Relaxed structures: F-43m ScNiSb(110) on Fd-3m Si(110)

3 cells of ScNiSb(110) on 4 of Si(110), with [1-1-2] along [1-10]; the film is strained by +3.4% and +3.4% in the plane and −2.0% along its normal. The learned potential PET-MAD placed the film on the substrate, for up to three pairs of terminations. DFT then relaxed up to 6 Å on each side of the interface, with the rest of the substrate held and the rest of the film rigid, and the same atoms of each slab alone.

The interface (8 H, 33 Ni, 33 Sb, 33 Sc and 96 Si atoms), relaxed in r2SCAN+rVV10:
203
Lattice="7.6806 0 0 0 10.862 0 0 0 60.48" pbc="T T F"
H 0.008 2.223 7.492
H 3.848 2.223 7.492
H 1.932 4.58 7.492
H 5.772 4.58 7.492
H 0.008 7.654 7.492
H 3.848 7.654 7.492
H 1.932 10.011 7.492
H 5.772 10.011 7.492
Si 1.927 0.02 8.707
Si 5.768 0.02 8.707
Si 0.008 1.355 8.708
Si 3.849 1.355 8.708
Si 1.927 5.451 8.707
Si 5.768 5.451 8.707
Si 0.008 6.786 8.708
Si 3.849 6.786 8.708
Si 0.006 2.723 10.608
Si 3.846 2.723 10.608
Si 1.927 4.077 10.606
Si 5.767 4.077 10.606
Si 0.006 8.154 10.608
Si 3.846 8.154 10.608
Si 1.927 9.508 10.606
Si 5.767 9.508 10.606
Si 1.922 0.004 12.522
Si 5.763 0.004 12.522
Si 0.004 1.359 12.52
Si 3.844 1.359 12.52
Si 1.922 5.435 12.522
Si 5.763 5.435 12.522
Si 0.004 6.79 12.52
Si 3.844 6.79 12.52
Si 0 2.716 14.435
Si 3.84 2.716 14.435
Si 1.92 4.073 14.435
Si 5.76 4.073 14.435
Si 0 8.146 14.435
Si 3.84 8.146 14.435
Si 1.92 9.504 14.435
Si 5.76 9.504 14.435
Si 1.92 0 16.355
Si 5.76 0 16.355
Si 0 1.358 16.355
Si 3.84 1.358 16.355
Si 1.92 5.431 16.355
Si 5.76 5.431 16.355
Si 0 6.789 16.355
Si 3.84 6.789 16.355
Si 0 2.716 18.275
Si 3.84 2.716 18.275
Si 1.92 4.073 18.275
Si 5.76 4.073 18.275
Si 0 8.146 18.275
Si 3.84 8.146 18.275
Si 1.92 9.504 18.275
Si 5.76 9.504 18.275
Si 1.92 0 20.195
Si 5.76 0 20.195
Si 0 1.358 20.195
Si 3.84 1.358 20.195
Si 1.92 5.431 20.195
Si 5.76 5.431 20.195
Si 0 6.789 20.195
Si 3.84 6.789 20.195
Si 0 2.716 22.115
Si 3.84 2.716 22.115
Si 1.92 4.073 22.115
Si 5.76 4.073 22.115
Si 0 8.146 22.115
Si 3.84 8.146 22.115
Si 1.92 9.504 22.115
Si 5.76 9.504 22.115
Si 1.92 0 24.036
Si 5.76 0 24.036
Si 0 1.358 24.036
Si 3.84 1.358 24.036
Si 1.92 5.431 24.036
Si 5.76 5.431 24.036
Si 0 6.789 24.036
Si 3.84 6.789 24.036
Si 1.911 4.06 25.928
Si 0.042 8.193 25.929
Si 3.845 2.7 26.001
Si 7.669 2.7 25.959
Si 5.771 4.074 25.979
Si 3.887 8.138 25.962
Si 1.976 9.515 25.957
Si 5.786 9.505 25.952
Si 1.965 5.502 27.756
Si 3.875 1.305 27.937
Si 7.664 1.329 27.87
Si 5.89 5.491 27.882
Si 3.914 6.778 27.877
Si 0.053 6.89 27.866
Si 5.765 10.79 27.917
Si 1.904 10.861 27.892
Si 4.13 2.914 29.635
Si 6.21 3.982 29.643
Si 2.116 4.107 29.562
Si 0.416 2.553 29.818
Si 7.487 8.177 29.85
Si 1.831 9.416 29.757
Si 3.639 7.921 29.896
Si 5.555 9.663 29.986
Ni 7.311 3.769 31.739
Sc 7.605 0.795 31.899
Sb 0.174 6.436 31.923
Sc 2.644 4.714 32.016
Ni 5.197 10.746 32.036
Sb 5.034 2.507 32.079
Ni 2.779 7.307 32.056
Sc 5.242 8.131 32.105
Sb 2.679 9.984 32.16
Sb 1.233 2.769 33.974
Sc 6.379 4.581 34.01
Ni 1.259 0.073 34.084
Ni 3.839 3.633 34.099
Sb 3.924 6.357 34.141
Ni 6.506 7.245 34.114
Sc 1.329 8.171 34.119
Sb 6.456 9.971 34.14
Sc 3.815 0.932 34.181
Ni 0.019 3.652 36.146
Ni 5.149 0.032 36.217
Sc 0.01 0.967 36.184
Sb 5.156 2.748 36.187
Sc 2.567 4.548 36.174
Sb 0.057 6.335 36.193
Ni 2.603 7.273 36.21
Sc 5.164 8.181 36.2
Sb 2.589 9.979 36.206
Ni 1.304 0.034 38.286
Sc 3.864 0.939 38.286
Sb 1.325 2.736 38.284
Ni 3.865 3.655 38.286
Sc 6.425 4.56 38.286
Sb 3.885 6.356 38.284
Ni 6.425 7.276 38.286
Sc 1.304 8.18 38.286
Sb 6.446 9.977 38.284
Ni 5.145 0.034 40.388
Sc 0.024 0.939 40.388
Sb 5.166 2.736 40.386
Ni 0.024 3.655 40.388
Sc 2.584 4.56 40.388
Sb 0.045 6.356 40.386
Ni 2.585 7.276 40.388
Sc 5.144 8.18 40.388
Sb 2.605 9.977 40.386
Ni 1.304 0.034 42.49
Sc 3.864 0.939 42.49
Sb 1.325 2.736 42.488
Ni 3.865 3.655 42.49
Sc 6.425 4.56 42.49
Sb 3.885 6.356 42.488
Ni 6.425 7.276 42.49
Sc 1.304 8.18 42.49
Sb 6.446 9.977 42.488
Ni 5.145 0.034 44.592
Sc 0.024 0.939 44.592
Sb 5.166 2.736 44.59
Ni 0.024 3.655 44.592
Sc 2.584 4.56 44.592
Sb 0.045 6.356 44.59
Ni 2.585 7.276 44.592
Sc 5.144 8.18 44.592
Sb 2.605 9.977 44.59
Ni 1.304 0.034 46.694
Sc 3.864 0.939 46.694
Sb 1.325 2.736 46.692
Ni 3.865 3.655 46.694
Sc 6.425 4.56 46.694
Sb 3.885 6.356 46.692
Ni 6.425 7.276 46.694
Sc 1.304 8.18 46.694
Sb 6.446 9.977 46.692
Ni 5.143 0.031 48.772
Sc 0.022 0.942 48.776
Sb 5.163 2.736 48.777
Ni 0.023 3.652 48.772
Sc 2.583 4.563 48.776
Sb 0.043 6.357 48.777
Ni 2.583 7.273 48.772
Sc 5.143 8.184 48.776
Sb 2.603 9.978 48.777
Ni 1.295 0.038 50.862
Sc 3.856 0.946 50.896
Sb 1.331 2.731 50.868
Ni 3.856 3.659 50.862
Sc 6.416 4.567 50.896
Sb 3.892 6.351 50.868
Ni 6.416 7.28 50.862
Sc 1.295 8.188 50.896
Sb 6.452 9.972 50.868
Ni 5.073 0.08 52.795
Ni 7.633 3.7 52.795
Ni 2.512 7.321 52.795
Sc 7.654 0.975 52.868
Sc 2.533 4.596 52.868
Sc 5.093 8.217 52.868
Sb 5.164 2.733 53.079
Sb 0.044 6.354 53.079
Sb 2.604 9.975 53.079

The strained slab of F-43m ScNiSb(110) alone (33 Ni, 33 Sb and 33 Sc atoms), relaxed in r2SCAN+rVV10:
99
Lattice="7.6806 0 0 0 10.862 0 0 0 34.56" pbc="T T F"
Sb 5.248 2.776 6.708
Sb 0.127 6.397 6.707
Sb 2.688 10.018 6.708
Sc 0.068 1.009 6.897
Sc 2.628 4.63 6.897
Sc 5.188 8.251 6.897
Ni 5.208 0.088 6.996
Ni 0.087 3.709 6.997
Ni 2.648 7.33 6.996
Ni 1.365 0.096 8.897
Sc 3.956 0.976 8.869
Sb 1.442 2.753 8.893
Ni 3.925 3.716 8.897
Sc 6.516 4.597 8.869
Sb 4.002 6.374 8.893
Ni 6.485 7.337 8.897
Sc 1.396 8.217 8.869
Sb 6.562 9.995 8.893
Ni 5.262 0.056 10.992
Sc 0.114 0.98 10.986
Sb 5.263 2.768 10.979
Ni 0.142 3.676 10.992
Sc 2.674 4.6 10.986
Sb 0.143 6.388 10.979
Ni 2.702 7.297 10.992
Sc 5.234 8.221 10.986
Sb 2.703 10.009 10.979
Ni 1.411 0.062 13.078
Sc 3.971 0.967 13.078
Sb 1.432 2.764 13.076
Ni 3.971 3.683 13.078
Sc 6.531 4.588 13.078
Sb 3.992 6.384 13.076
Ni 6.532 7.304 13.078
Sc 1.411 8.208 13.078
Sb 6.552 10.005 13.076
Ni 5.251 0.062 15.18
Sc 0.131 0.967 15.18
Sb 5.272 2.764 15.178
Ni 0.131 3.683 15.18
Sc 2.691 4.588 15.18
Sb 0.152 6.384 15.178
Ni 2.691 7.304 15.18
Sc 5.251 8.208 15.18
Sb 2.712 10.005 15.178
Ni 1.411 0.062 17.282
Sc 3.971 0.967 17.282
Sb 1.432 2.764 17.28
Ni 3.971 3.683 17.282
Sc 6.531 4.588 17.282
Sb 3.992 6.384 17.28
Ni 6.532 7.304 17.282
Sc 1.411 8.208 17.282
Sb 6.552 10.005 17.28
Ni 5.251 0.062 19.384
Sc 0.131 0.967 19.384
Sb 5.272 2.764 19.382
Ni 0.131 3.683 19.384
Sc 2.691 4.588 19.384
Sb 0.152 6.384 19.382
Ni 2.691 7.304 19.384
Sc 5.251 8.208 19.384
Sb 2.712 10.005 19.382
Ni 1.411 0.062 21.486
Sc 3.971 0.967 21.486
Sb 1.432 2.764 21.484
Ni 3.971 3.683 21.486
Sc 6.531 4.588 21.486
Sb 3.992 6.384 21.484
Ni 6.532 7.304 21.486
Sc 1.411 8.208 21.486
Sb 6.552 10.005 21.484
Ni 5.25 0.059 23.564
Sc 0.129 0.97 23.568
Sb 5.27 2.764 23.569
Ni 0.129 3.68 23.564
Sc 2.689 4.591 23.568
Sb 0.15 6.385 23.569
Ni 2.689 7.301 23.564
Sc 5.25 8.212 23.568
Sb 2.71 10.006 23.569
Ni 1.402 0.066 25.654
Sc 3.962 0.974 25.688
Sb 1.438 2.759 25.66
Ni 3.962 3.687 25.654
Sc 6.522 4.595 25.688
Sb 3.998 6.379 25.66
Ni 6.522 7.308 25.654
Sc 1.402 8.216 25.688
Sb 6.559 10 25.66
Ni 5.179 0.108 27.587
Ni 0.059 3.728 27.587
Ni 2.619 7.349 27.587
Sc 0.08 1.004 27.66
Sc 2.64 4.624 27.66
Sc 5.2 8.245 27.66
Sb 5.271 2.761 27.871
Sb 0.151 6.382 27.871
Sb 2.711 10.003 27.871
